Relaxed point defects in Mg2CdSe3 (Cc)

Each is one defect in a periodic cell, named by the atoms that it adds and removes. Nearby atoms may have rearranged, and its site needn't be the most stable one. Unless it was free, the lattice is the bulk crystal's, which may come from another functional.

Mg in place of one Se atom (Cd8Mg17Se23, charge -4), loosely relaxed in r2SCAN+rVV10:
48
Lattice="6.1131 -6.3444 -6.9051 6.1131 6.3444 -6.9051 8.5374 -6.3444 6.9173" pbc="T T T"
Mg 11.089 -0.934 -10.528
Se 9.735 -2.841 -9.678
Se 13.463 -1.234 -9.646
Se 9.835 1.074 -9.523
Cd 9.734 -5.895 -7.106
Mg 6.886 -4.953 -7.004
Mg 9.632 -3.113 -7.041
Cd 13.57 -1.02 -6.99
Mg 9.816 1.2 -6.965
Mg 17.127 -3.237 -6.862
Mg 13.119 -5.368 -6.843
Cd 6.113 -1.01 -6.77
Mg 6.076 3.154 -6.849
Se 12.234 1.125 -6.158
Se 15.734 -5.25 -6.083
Se 12.224 -3.062 -6.077
Se 8.67 -0.867 -6.048
Se 8.469 3.074 -5.919
Mg 8.201 -7.125 -5.198
Cd 9.081 -4.516 -4.608
Mg 4.947 -3.195 -3.555
Mg 12.107 -3.294 -3.501
Mg 8.554 -1.277 -3.512
Cd 12.187 1.027 -3.494
Mg 12.199 -7.415 -3.376
Cd 15.839 -5.27 -3.433
Mg 8.473 2.886 -3.356
Cd 4.725 1.031 -2.833
Se 3.525 -1.352 -2.706
Se 7.279 -3.246 -2.569
Se 10.962 -1.163 -2.603
Se 10.913 -9.526 -2.528
Se 14.633 -7.465 -2.537
Se 14.534 -3.13 -2.536
Se 7.406 0.807 -2.473
Se 11.132 -5.353 -2.391
Mg 7.389 -3.115 -0.04
Mg 11.157 -5.296 0.104
Cd 11.085 -1.034 0.085
Se 13.677 -0.859 0.745
Se 13.46 -9.654 0.799
Se 9.904 -7.416 0.882
Se 9.799 -3.246 0.872
Se 6.189 -1.208 1.029
Se 13.46 -5.203 1.158
Mg 9.718 -7.435 3.449
Mg 9.757 -3.169 3.441
Se 8.572 -5.283 4.249

Mg in place of one Se atom (Cd8Mg17Se23, charge +3, atomic moments summing to 0.3 μB), relaxed in r2SCAN+rVV10:
48
Lattice="6.1131 -6.3444 -6.9051 6.1131 6.3444 -6.9051 8.5374 -6.3444 6.9173" pbc="T T T"
Mg 10.989 -1.005 -10.356
Mg 14.763 -3.184 -10.297
Se 9.731 -3.231 -9.455
Se 13.373 -1.188 -9.5
Se 9.827 1.029 -9.398
Mg 10.108 -2.631 -6.993
Mg 13.507 -5.294 -6.888
Cd 6.141 -1.086 -6.933
Mg 6.164 3.173 -6.925
Cd 13.472 -1.109 -6.83
Mg 9.765 1.125 -6.842
Se 15.91 -5.216 -6.064
Se 12.22 1.109 -6.116
Se 12.243 -3.284 -5.956
Se 8.597 -0.983 -5.955
Se 8.515 3.153 -5.943
Cd 5.153 1.014 -3.586
Cd 12.104 1.089 -3.52
Mg 12.217 -7.386 -3.422
Cd 15.893 -5.271 -3.439
Mg 4.897 -3.268 -3.42
Mg 12.233 -3.195 -3.401
Mg 8.652 -1.051 -3.402
Cd 8.489 -5.289 -2.862
Se 3.64 -1.062 -2.661
Se 14.634 -7.436 -2.627
Se 11.043 -5.29 -2.556
Se 7.277 -3.039 -2.551
Se 11.056 -1.107 -2.583
Se 11.04 -9.442 -2.514
Se 14.628 -3.142 -2.539
Se 7.498 1.052 -2.521
Mg 2.544 0.991 -1.522
Mg 14.068 -11.709 -0.097
Mg 11.013 -9.48 0.038
Mg 11.033 -5.285 0.008
Mg 7.307 -3.114 0.026
Cd 3.758 -1.166 0.091
Cd 10.914 -1.108 0.057
Se 13.449 -5.24 0.772
Se 9.852 -7.377 0.856
Se 9.707 -3.287 0.862
Se 6.195 -1.005 0.934
Se 13.425 -9.556 0.952
Se 13.433 -1.167 0.95
Mg 9.713 -7.542 3.349
Mg 9.7 -3.091 3.363
Se 8.706 -5.317 4.372

Mg in place of one Se atom (Cd8Mg17Se23, charge +1, atomic moments summing to 0.4 μB), relaxed in r2SCAN+rVV10:
48
Lattice="6.1131 -6.3444 -6.9051 6.1131 6.3444 -6.9051 8.5374 -6.3444 6.9173" pbc="T T T"
Mg 11.028 -1.03 -10.318
Se 9.754 -3.219 -9.506
Se 13.386 -1.215 -9.443
Se 9.847 1.048 -9.421
Mg 13.408 -5.357 -6.871
Mg 9.861 -2.972 -6.893
Mg 9.783 1.192 -6.852
Mg 6.218 3.206 -6.878
Mg 6.159 -5.341 -6.784
Cd 13.418 -1.115 -6.822
Se 15.854 -5.224 -6.075
Se 12.23 1.123 -6.074
Cd 9.342 -6.698 -5.962
Se 12.165 -3.3 -5.958
Se 8.62 -0.978 -6.002
Se 8.591 3.287 -5.996
Cd 5.111 0.922 -3.612
Mg 12.225 -7.377 -3.511
Cd 8.58 -5.431 -3.55
Cd 12.164 1.086 -3.455
Cd 15.901 -5.277 -3.432
Mg 4.942 -3.213 -3.41
Mg 12.244 -3.236 -3.39
Mg 8.611 -1.111 -3.431
Mg 8.591 3.13 -3.449
Se 14.638 -7.461 -2.638
Se 7.371 -3.204 -2.63
Se 3.66 -1.1 -2.603
Se 11.041 -1.126 -2.608
Se 11.016 -9.436 -2.549
Se 11.066 -5.313 -2.528
Se 14.647 -3.131 -2.528
Se 7.476 1.004 -2.532
Mg 2.627 0.952 -1.585
Mg 11.051 -9.535 0
Cd 14.66 -7.425 -0.001
Mg 10.951 -5.282 0.004
Mg 7.245 -3.089 -0.043
Cd 11 -1.056 0.038
Se 13.417 -5.209 0.739
Se 9.842 -7.432 0.842
Se 9.681 -3.214 0.842
Se 5.959 -1.02 0.84
Se 13.476 -9.613 0.935
Se 13.507 -1.076 0.952
Mg 9.797 -7.549 3.348
Mg 9.715 -3.136 3.363
Se 8.718 -5.347 4.393

Mg in place of one Se atom (Cd8Mg17Se23, charge -1, atomic moments summing to 0.3 μB), relaxed in r2SCAN+rVV10:
48
Lattice="6.1131 -6.3444 -6.9051 6.1131 6.3444 -6.9051 8.5374 -6.3444 6.9173" pbc="T T T"
Mg 14.709 -3.159 -10.301
Mg 11.075 -1.106 -10.33
Se 13.493 -1.026 -9.587
Se 9.783 -3.208 -9.4
Se 9.884 1.017 -9.442
Cd 13.319 -1.174 -6.984
Mg 9.832 1.047 -6.858
Mg 6.229 3.27 -6.924
Mg 13.32 -5.331 -6.809
Cd 6.12 -1.113 -6.834
Mg 6.746 -5.297 -6.485
Mg 9.413 -3.416 -6.387
Se 15.82 -5.234 -6.066
Se 12.019 -3.281 -5.979
Se 12.264 1.089 -6.039
Se 8.605 -1.002 -5.929
Se 8.559 3.031 -5.944
Cd 8.52 -5.036 -4.018
Cd 5.112 1.121 -3.71
Mg 4.991 -3.224 -3.451
Mg 15.891 -9.491 -3.443
Mg 12.188 -7.337 -3.408
Cd 15.92 -5.283 -3.409
Mg 12.215 -3.245 -3.413
Mg 8.548 -1.036 -3.363
Cd 12.268 1.05 -3.403
Se 3.678 -1.069 -3.039
Se 14.634 -7.45 -2.593
Se 10.948 -5.274 -2.568
Se 14.652 -3.097 -2.586
Se 11.019 -1.121 -2.58
Se 11.04 -9.474 -2.523
Se 7.422 1.095 -2.472
Se 7.299 -3.04 -2.425
Mg 2.728 0.817 -1.661
Mg 11.089 -9.562 0.036
Mg 10.896 -5.273 -0.04
Mg 7.256 -3.06 0.102
Cd 11.087 -1.031 0.072
Se 13.4 -5.161 0.626
Cd 3.135 -0.658 0.596
Se 9.763 -7.458 0.73
Se 13.527 -9.718 0.889
Se 9.732 -3.181 0.919
Se 13.613 -0.975 0.929
Se 5.942 -1.026 0.954
Mg 9.724 -7.469 3.243
Se 8.748 -5.339 4.437

Cd in place of one Se atom (Cd9Mg16Se23, charge +2), relaxed in r2SCAN+rVV10:
48
Lattice="6.1131 -6.3444 -6.9051 6.1131 6.3444 -6.9051 8.5374 -6.3444 6.9173" pbc="T T T"
Mg 10.975 -1.013 -10.352
Se 9.739 -3.152 -9.487
Se 13.395 -1.162 -9.542
Se 9.824 1.053 -9.429
Cd 8.588 -5.32 -7.733
Mg 13.491 -5.279 -6.914
Mg 9.958 -2.877 -6.939
Cd 6.14 -1.064 -6.933
Cd 13.444 -1.092 -6.867
Mg 9.773 1.06 -6.876
Mg 6.147 3.195 -6.938
Se 15.893 -5.218 -6.075
Se 12.213 1.127 -6.121
Se 12.225 -3.268 -5.985
Se 8.605 -1.027 -5.972
Se 8.515 3.095 -5.978
Cd 5.012 1.068 -3.523
Cd 12.165 1.08 -3.497
Mg 12.227 -7.409 -3.43
Cd 15.877 -5.263 -3.44
Mg 4.884 -3.233 -3.445
Mg 12.244 -3.168 -3.428
Mg 8.608 -1.034 -3.422
Mg 8.621 3.147 -3.424
Cd 8.531 -5.28 -2.937
Se 3.641 -1.083 -2.675
Se 14.646 -7.453 -2.639
Se 11.078 -5.286 -2.571
Se 7.282 -3.056 -2.566
Se 14.637 -3.104 -2.561
Se 11.014 -1.107 -2.611
Se 11.005 -9.448 -2.544
Se 7.434 1.06 -2.55
Mg 14.295 -11.654 -0.058
Mg 11.006 -9.488 0.013
Mg 11.04 -5.293 0.005
Mg 7.351 -3.128 0.018
Cd 3.836 -1.321 -0.001
Cd 10.97 -1.078 0.034
Se 9.837 -7.383 0.848
Se 13.451 -5.223 0.789
Se 13.414 -9.541 0.925
Se 9.751 -3.264 0.854
Se 13.48 -1.102 0.932
Se 6.219 -1.019 0.92
Mg 9.736 -7.453 3.373
Mg 9.743 -3.143 3.383
Se 8.636 -5.298 4.322

Cd in place of one Se atom (Cd9Mg16Se23, charge +4), relaxed in r2SCAN+rVV10:
48
Lattice="6.1131 -6.3444 -6.9051 6.1131 6.3444 -6.9051 8.5374 -6.3444 6.9173" pbc="T T T"
Mg 11.053 -0.882 -10.404
Mg 14.772 -3.147 -10.263
Se 9.783 -3.124 -9.493
Se 13.367 -1.181 -9.448
Se 9.793 1.033 -9.358
Mg 10.219 -2.483 -7.064
Mg 13.547 -5.278 -6.895
Cd 6.148 -1.064 -6.926
Mg 6.15 3.188 -6.928
Cd 13.465 -1.112 -6.774
Mg 9.689 1.07 -6.796
Se 15.942 -5.211 -6.062
Se 12.172 1.121 -6.143
Se 12.241 -3.306 -5.95
Se 8.584 -1.054 -5.919
Se 8.492 3.139 -5.915
Cd 5.241 1.058 -3.585
Cd 11.899 1.08 -3.581
Mg 15.788 -9.366 -3.524
Cd 15.88 -5.265 -3.451
Mg 4.955 -3.377 -3.456
Mg 12.194 -7.378 -3.402
Mg 12.216 -3.205 -3.402
Mg 8.652 -1.092 -3.37
Cd 8.488 -5.285 -2.763
Se 3.67 -1.105 -2.662
Se 14.606 -7.397 -2.606
Se 11.039 -9.429 -2.478
Se 11.035 -5.289 -2.536
Se 14.602 -3.164 -2.526
Se 7.259 -3.043 -2.484
Se 11.052 -1.13 -2.547
Se 7.554 1.052 -2.513
Cd 2.523 1.035 -1.801
Mg 13.799 -11.651 -0.216
Cd 4.069 -1.674 -0.114
Mg 11.063 -5.284 0.019
Mg 10.979 -9.431 0.077
Mg 7.372 -3.127 0.089
Cd 10.925 -1.122 0.096
Se 13.464 -5.227 0.799
Se 9.84 -7.333 0.896
Se 9.753 -3.301 0.901
Se 13.47 -1.12 0.927
Se 13.401 -9.512 0.953
Se 6.256 -0.998 0.956
Mg 9.652 -7.573 3.37
Se 8.594 -5.296 4.32

Cd in place of one Se atom (Cd9Mg16Se23, charge -2), relaxed in r2SCAN+rVV10:
48
Lattice="6.1131 -6.3444 -6.9051 6.1131 6.3444 -6.9051 8.5374 -6.3444 6.9173" pbc="T T T"
Mg 11.115 -1.05 -10.36
Se 13.568 -0.946 -9.733
Se 9.851 1.061 -9.571
Se 9.821 -3.068 -9.353
Cd 13.539 -1.058 -7.131
Cd 8.324 -5.488 -6.998
Mg 9.766 1.015 -7.039
Mg 13.421 -5.34 -6.857
Cd 6.093 -1.034 -6.861
Mg 6.146 3.227 -6.898
Mg 9.792 -3.076 -6.642
Se 12.176 1.076 -6.273
Se 15.874 -5.219 -6.102
Se 12.33 -3.166 -6.059
Se 8.578 -0.955 -5.99
Se 8.461 2.84 -5.95
Cd 9.309 -4.893 -4.421
Cd 11.982 1.08 -3.668
Mg 12.275 -3.189 -3.483
Mg 15.954 -9.567 -3.375
Mg 12.301 -7.416 -3.445
Cd 15.872 -5.248 -3.446
Mg 4.931 -3.1 -3.395
Mg 8.491 -1.146 -3.441
Mg 8.442 3.139 -3.413
Cd 4.867 1.025 -3.331
Se 7.374 -3.278 -2.686
Se 10.942 -1.143 -2.661
Se 10.909 -9.429 -2.594
Se 14.714 -7.476 -2.586
Se 11.265 -5.302 -2.481
Se 14.671 -3.059 -2.548
Se 7.397 0.99 -2.494
Se 3.648 -1.1 -2.409
Mg 14.255 -11.571 -0.282
Mg 7.413 -3.234 -0.144
Mg 10.936 -9.442 -0.018
Mg 11.047 -5.297 0.034
Cd 10.933 -1.121 0
Se 13.307 -9.514 0.912
Se 9.837 -7.361 0.933
Se 13.424 -5.18 0.923
Se 9.764 -3.283 0.933
Se 6.37 -1.182 0.922
Se 13.423 -1.044 0.873
Cd 3.612 -1.128 1.06
Mg 9.833 -7.332 3.529
Se 8.363 -5.264 4.072

Cd in place of one Se atom (Cd9Mg16Se23, charge -4), relaxed in r2SCAN+rVV10:
48
Lattice="6.1131 -6.3444 -6.9051 6.1131 6.3444 -6.9051 8.5374 -6.3444 6.9173" pbc="T T T"
Mg 11.104 -1.044 -10.418
Se 9.834 -3.092 -9.459
Se 13.482 -1.035 -9.527
Se 9.899 1.059 -9.517
Mg 6.258 3.395 -6.95
Mg 13.414 -5.287 -6.917
Mg 6.182 -5.222 -6.95
Cd 13.361 -1.234 -6.924
Mg 9.686 1.004 -6.922
Mg 9.349 -3.691 -6.814
Cd 6.157 -1.009 -6.795
Se 12.138 1.047 -6.157
Se 15.853 -5.166 -6.134
Se 8.625 3.143 -6.118
Se 12.016 -3.338 -6.008
Se 8.657 -1.185 -6.02
Cd 10.167 -6.079 -5.098
Cd 7.628 -5.107 -4.586
Mg 5.093 -3.269 -3.616
Mg 8.544 3.286 -3.592
Cd 15.946 -5.21 -3.476
Mg 12.246 -3.252 -3.454
Mg 8.533 -1.055 -3.468
Cd 12.115 1.094 -3.531
Cd 4.945 1.074 -3.442
Mg 12.467 -7.428 -3.338
Se 3.832 -1.2 -2.792
Se 10.972 -1.147 -2.669
Se 10.951 -9.39 -2.614
Se 14.865 -7.46 -2.553
Se 14.676 -3.039 -2.619
Se 7.483 1.123 -2.587
Se 11.267 -5.364 -2.466
Se 7.39 -3.07 -2.497
Cd 2.467 -0.261 -0.395
Mg 10.887 -9.388 -0.055
Mg 11.079 -5.323 0.041
Mg 7.302 -3.218 0.004
Cd 10.875 -1.125 -0.01
Se 13.275 -9.499 0.723
Se 13.518 -5.08 0.806
Se 13.343 -1.007 0.825
Se 9.723 -3.329 0.904
Se 9.778 -7.334 0.958
Se 6.424 -1.081 1.022
Mg 9.882 -3.231 3.463
Mg 9.894 -7.301 3.554
Se 8.478 -5.228 4.227

Cd in place of one Se atom (Cd9Mg16Se23, charge +3, atomic moments summing to 0.4 μB), relaxed in r2SCAN+rVV10:
48
Lattice="6.1131 -6.3444 -6.9051 6.1131 6.3444 -6.9051 8.5374 -6.3444 6.9173" pbc="T T T"
Mg 10.994 -0.975 -10.351
Mg 14.758 -3.177 -10.301
Se 9.745 -3.191 -9.492
Se 13.379 -1.178 -9.501
Se 9.81 1.043 -9.391
Mg 10.076 -2.7 -7.006
Mg 13.52 -5.28 -6.914
Mg 6.148 3.193 -6.943
Cd 13.449 -1.104 -6.83
Mg 9.755 1.076 -6.835
Se 15.913 -5.216 -6.066
Se 12.211 1.123 -6.112
Se 12.234 -3.29 -5.969
Se 8.593 -1.028 -5.956
Se 8.503 3.124 -5.954
Cd 5.12 1.063 -3.574
Cd 12.078 1.083 -3.513
Mg 12.215 -7.393 -3.419
Cd 15.877 -5.265 -3.44
Mg 4.903 -3.281 -3.426
Mg 12.237 -3.187 -3.414
Mg 8.635 -1.06 -3.404
Cd 8.505 -5.285 -2.831
Se 3.644 -1.056 -2.697
Se 14.637 -7.443 -2.64
Se 11.059 -5.287 -2.559
Se 14.632 -3.119 -2.554
Se 11.038 -1.118 -2.583
Se 11.027 -9.439 -2.511
Se 7.272 -3.045 -2.532
Se 7.488 1.055 -2.544
Cd 2.502 1.008 -1.198
Mg 14.052 -11.659 -0.118
Cd 3.915 -1.44 -0.072
Mg 10.993 -9.464 0.044
Cd 14.68 -7.412 -0.03
Mg 11.047 -5.287 0.007
Mg 7.343 -3.119 0.044
Cd 10.943 -1.1 0.059
Se 13.459 -5.226 0.772
Se 9.835 -7.36 0.859
Se 9.739 -3.281 0.864
Se 13.465 -1.125 0.947
Se 6.221 -0.999 0.931
Se 13.406 -9.52 0.952
Mg 9.706 -7.493 3.36
Mg 9.724 -3.107 3.372
Se 8.649 -5.298 4.343

Cd in place of one Se atom (Cd9Mg16Se23, charge -1, atomic moments summing to 0.3 μB), relaxed in r2SCAN+rVV10:
48
Lattice="6.1131 -6.3444 -6.9051 6.1131 6.3444 -6.9051 8.5374 -6.3444 6.9173" pbc="T T T"
Mg 11.11 -0.968 -10.465
Se 9.855 -3.021 -9.594
Se 13.473 -1.159 -9.518
Se 9.87 1.09 -9.549
Mg 9.88 -2.762 -7.029
Mg 9.774 1.168 -7.01
Mg 13.407 -5.358 -6.892
Mg 17.028 -3.117 -6.923
Cd 13.481 -1.1 -6.884
Cd 8.284 -4.802 -6.393
Se 12.191 1.118 -6.233
Se 15.841 -5.228 -6.101
Se 12.209 -3.253 -6.032
Se 8.592 -0.835 -6.029
Se 8.459 3.038 -5.981
Cd 9.021 -5.743 -3.867
Cd 12.107 1.071 -3.61
Mg 12.323 -7.464 -3.508
Mg 12.254 -3.214 -3.468
Mg 8.551 -1.19 -3.493
Cd 15.891 -5.273 -3.446
Mg 4.952 -3.092 -3.388
Mg 8.513 3.061 -3.436
Cd 4.901 1.004 -3.342
Se 7.452 -3.386 -2.802
Se 10.981 -1.141 -2.678
Se 10.954 -9.455 -2.591
Se 14.721 -7.503 -2.626
Se 14.656 -3.105 -2.556
Se 11.276 -5.354 -2.481
Se 7.426 0.927 -2.531
Se 3.671 -1.088 -2.303
Mg 14.304 -11.521 -0.276
Mg 7.404 -3.225 -0.222
Cd 14.637 -7.41 0.019
Mg 11.027 -5.319 0.046
Mg 14.634 -3.146 0.012
Cd 10.948 -1.096 -0.015
Cd 3.528 -0.924 0.668
Se 6.255 -1.184 0.84
Se 13.452 -1.005 0.802
Se 13.271 -9.486 0.936
Se 13.416 -5.221 0.913
Se 9.74 -3.268 0.851
Se 9.837 -7.385 0.968
Mg 9.851 -3.216 3.43
Mg 9.873 -7.406 3.556
Se 8.507 -5.294 4.115

Cd in place of one Se atom (Cd9Mg16Se23, charge -3, atomic moments summing to 0.3 μB), relaxed in r2SCAN+rVV10:
48
Lattice="6.1131 -6.3444 -6.9051 6.1131 6.3444 -6.9051 8.5374 -6.3444 6.9173" pbc="T T T"
Mg 11.038 -1.102 -10.359
Se 13.482 -0.956 -9.668
Se 9.891 1.048 -9.512
Se 9.796 -3.161 -9.386
Cd 13.371 -1.15 -7.057
Mg 6.176 -5.304 -6.915
Mg 13.445 -5.286 -6.922
Mg 9.701 1.028 -6.934
Mg 6.194 3.308 -6.924
Cd 6.158 -1.057 -6.795
Mg 9.427 -3.599 -6.745
Se 15.87 -5.172 -6.122
Se 12.095 -3.275 -6.051
Se 12.143 1.056 -6.148
Se 8.584 3.133 -6.121
Se 8.662 -1.14 -5.999
Cd 10.295 -5.925 -5.166
Cd 7.737 -4.924 -4.62
Mg 5.037 -3.246 -3.591
Mg 8.527 3.282 -3.591
Cd 15.938 -5.2 -3.466
Mg 12.261 -3.225 -3.477
Cd 12.125 1.084 -3.514
Mg 8.531 -1.046 -3.444
Cd 4.925 1.035 -3.429
Mg 12.484 -7.444 -3.332
Se 3.749 -1.202 -2.788
Se 10.944 -9.397 -2.631
Se 14.668 -3.038 -2.598
Se 10.972 -1.148 -2.648
Se 7.462 1.133 -2.589
Se 14.876 -7.461 -2.547
Se 11.275 -5.359 -2.513
Se 7.337 -3.04 -2.483
Cd 2.483 -0.404 -0.31
Mg 10.91 -9.405 -0.073
Mg 11.057 -5.332 -0.001
Mg 7.319 -3.215 0.019
Cd 10.884 -1.118 0.006
Se 13.287 -9.547 0.742
Se 13.48 -5.152 0.824
Se 9.75 -7.349 0.885
Se 9.74 -3.331 0.906
Se 13.343 -1.06 0.883
Se 6.443 -1.074 1.031
Mg 9.843 -7.316 3.472
Mg 9.859 -3.246 3.469
Se 8.49 -5.252 4.266

One interstitial Cd atom (Cd17Mg32Se48, charge +2), relaxed in r2SCAN+rVV10:
97
Lattice="-14.6505 0 -0.0123 -7.3253 12.6888 -0.0061 4.901 0 -13.8163" pbc="T T T"
Se -7.319 1.139 -13.016
Se 0.011 1.145 -12.978
Se -3.696 7.411 -12.985
Se -10.998 7.479 -12.989
Se -3.614 11.644 -12.953
Se -3.677 3.091 -12.911
Se -11.024 3.153 -12.923
Se -7.27 5.284 -12.913
Se 0.059 5.305 -12.906
Se -14.662 9.442 -12.925
Se -7.325 9.426 -12.913
Se -10.83 11.636 -12.9
Cd -15.774 11.67 -12.096
Mg -10.994 3.184 -10.366
Mg -3.615 3.174 -10.353
Mg -7.312 5.325 -10.357
Cd 0.012 1.086 -10.327
Mg 0.014 5.272 -10.348
Cd -10.949 7.409 -10.342
Cd -3.663 7.386 -10.34
Mg -7.314 9.493 -10.349
Mg -10.951 11.624 -10.338
Mg -3.776 11.636 -10.281
Cd -7.22 1.245 -10.188
Mg -14.574 9.369 -10.229
Se -8.536 11.576 -9.551
Se 2.514 1.086 -9.456
Se -1.233 3.241 -9.457
Se -12.223 5.247 -9.544
Se -4.905 5.207 -9.537
Se -8.468 7.406 -9.46
Se -12.194 9.585 -9.454
Se -4.911 9.551 -9.465
Se -15.88 11.571 -9.486
Se -4.747 1.052 -9.44
Se -8.607 3.303 -9.446
Se -1.179 7.346 -9.434
Mg -12.226 1.066 -6.909
Mg -4.856 1.074 -6.872
Mg -8.517 3.23 -6.876
Mg -1.194 3.199 -6.897
Cd -12.187 5.282 -6.897
Cd -4.86 5.258 -6.89
Mg -15.858 7.36 -6.884
Mg -8.539 7.396 -6.903
Mg -12.168 9.515 -6.89
Mg -4.88 9.526 -6.901
Cd -8.516 11.609 -6.903
Cd -15.848 11.623 -6.643
Se -9.792 1.148 -6.114
Se -2.434 1.114 -6.105
Se -6.113 7.45 -6.107
Se -13.443 7.467 -6.094
Se -13.444 3.12 -6.032
Se -6.125 3.102 -6.01
Se -9.701 5.305 -6.008
Se -2.376 5.278 -5.997
Se -17.121 9.426 -6.039
Se -9.772 9.454 -6.026
Se -13.32 11.636 -6.018
Se -6.017 11.635 -6.032
Cd -9.734 1.121 -3.463
Cd -2.439 1.117 -3.476
Mg -13.418 3.188 -3.485
Mg -6.091 3.158 -3.453
Mg -9.772 5.304 -3.458
Cd -13.417 7.424 -3.454
Cd -6.097 7.391 -3.477
Mg -17.06 9.468 -3.472
Mg -9.756 9.474 -3.479
Mg -13.422 11.639 -3.454
Mg -6.125 11.64 -3.491
Mg -2.447 5.294 -3.447
Se -18.328 11.581 -2.743
Se -10.975 11.582 -2.684
Se -7.255 1.051 -2.562
Se 0.07 1.068 -2.613
Se -11.024 3.243 -2.569
Se -3.694 3.249 -2.559
Se -14.676 5.242 -2.648
Se -7.353 5.224 -2.642
Se -10.927 7.401 -2.562
Se -3.612 7.406 -2.561
Se -14.671 9.594 -2.572
Se -7.345 9.578 -2.611
Cd -18.082 11.616 -0.169
Mg -14.74 1.189 -0.127
Mg -7.409 9.411 -0.107
Cd -11.207 11.614 -0.092
Mg -7.307 1.08 -0.011
Mg -3.666 3.225 -0.012
Mg -10.921 3.292 -0.038
Cd -7.323 5.242 -0.012
Cd -14.653 5.3 -0.019
Mg -18.268 7.313 -0.045
Mg -11.009 7.37 -0.02
Mg -14.62 9.51 -0.02

One Cd vacancy (Cd15Mg32Se48, charge -2), relaxed in r2SCAN+rVV10:
95
Lattice="-14.6505 0 -0.0123 -7.3253 12.6888 -0.0061 4.901 0 -13.8163" pbc="T T T"
Mg -9.795 1.16 -13.793
Mg 1.382 3.202 -13.784
Mg -6.123 3.294 -13.788
Cd -2.4 5.268 -13.808
Mg -6.142 7.297 -13.799
Mg -13.284 7.391 -13.794
Mg -9.781 9.429 -13.807
Cd -13.387 11.613 -13.816
Cd -6.066 11.604 -13.807
Se -10.881 7.297 -13.121
Se -7.313 1.115 -13.038
Se 0.012 1.13 -13.032
Se -10.912 3.231 -12.992
Se -7.376 5.291 -12.996
Se -3.667 7.47 -13.036
Se -14.645 9.435 -12.953
Se -3.669 3.094 -12.947
Se 0.093 5.292 -12.935
Se -7.326 9.448 -12.949
Se -10.878 11.621 -12.947
Se -3.553 11.642 -12.944
Cd -10.948 7.415 -10.554
Mg -10.952 3.164 -10.502
Mg -7.325 5.297 -10.507
Cd -7.308 1.107 -10.4
Cd 0.05 1.082 -10.39
Mg -3.634 3.163 -10.386
Mg 0.041 5.292 -10.378
Cd -3.642 7.407 -10.394
Mg -14.604 9.495 -10.391
Mg -7.305 9.472 -10.392
Mg -10.974 11.626 -10.39
Mg -3.648 11.65 -10.387
Se -12.192 5.237 -9.572
Se -4.902 5.228 -9.561
Se -15.866 11.576 -9.579
Se -8.538 11.578 -9.572
Se -4.8 1.053 -9.487
Se 2.537 1.066 -9.468
Se -1.228 3.239 -9.478
Se -8.558 3.251 -9.487
Se -8.474 7.389 -9.487
Se -1.144 7.398 -9.479
Se -12.203 9.569 -9.494
Se -4.89 9.587 -9.491
Mg -12.194 1.067 -6.925
Mg -4.862 1.052 -6.925
Mg -8.517 3.195 -6.942
Mg -1.179 3.201 -6.907
Cd -12.188 5.273 -6.936
Cd -4.846 5.269 -6.917
Mg -15.84 7.386 -6.922
Mg -8.537 7.387 -6.946
Mg -12.179 9.518 -6.935
Mg -4.853 9.533 -6.926
Cd -15.84 11.608 -6.929
Cd -8.516 11.613 -6.923
Se -9.763 1.112 -6.106
Se -2.44 1.117 -6.094
Se -13.426 7.465 -6.084
Se -6.113 7.464 -6.104
Se -13.434 3.105 -6.011
Se -6.116 3.1 -6.027
Se -9.683 5.286 -6.018
Se -2.359 5.291 -6.002
Se -17.102 9.445 -6.035
Se -9.771 9.449 -6.03
Se -13.338 11.632 -6.033
Se -6.015 11.635 -6.025
Mg -6.06 3.158 -3.456
Mg -9.773 5.302 -3.451
Mg -17.043 9.481 -3.453
Mg -9.748 9.487 -3.457
Mg -13.414 11.616 -3.459
Mg -6.089 11.657 -3.452
Cd -9.748 1.094 -3.444
Cd -2.396 1.104 -3.421
Mg -13.46 3.26 -3.413
Mg -2.304 5.288 -3.402
Cd -13.475 7.281 -3.396
Cd -6.058 7.419 -3.445
Se -7.336 5.227 -2.656
Se -18.309 11.565 -2.665
Se -10.981 11.584 -2.657
Se -7.236 1.051 -2.577
Se 0.099 1.061 -2.555
Se -11.004 3.241 -2.57
Se -3.677 3.255 -2.563
Se -10.915 7.41 -2.572
Se -3.576 7.392 -2.562
Se -14.644 9.575 -2.582
Se -7.334 9.592 -2.581
Se -14.662 5.213 -2.427
Mg -7.315 1.046 -0.008
Mg -7.297 9.538 -0.009
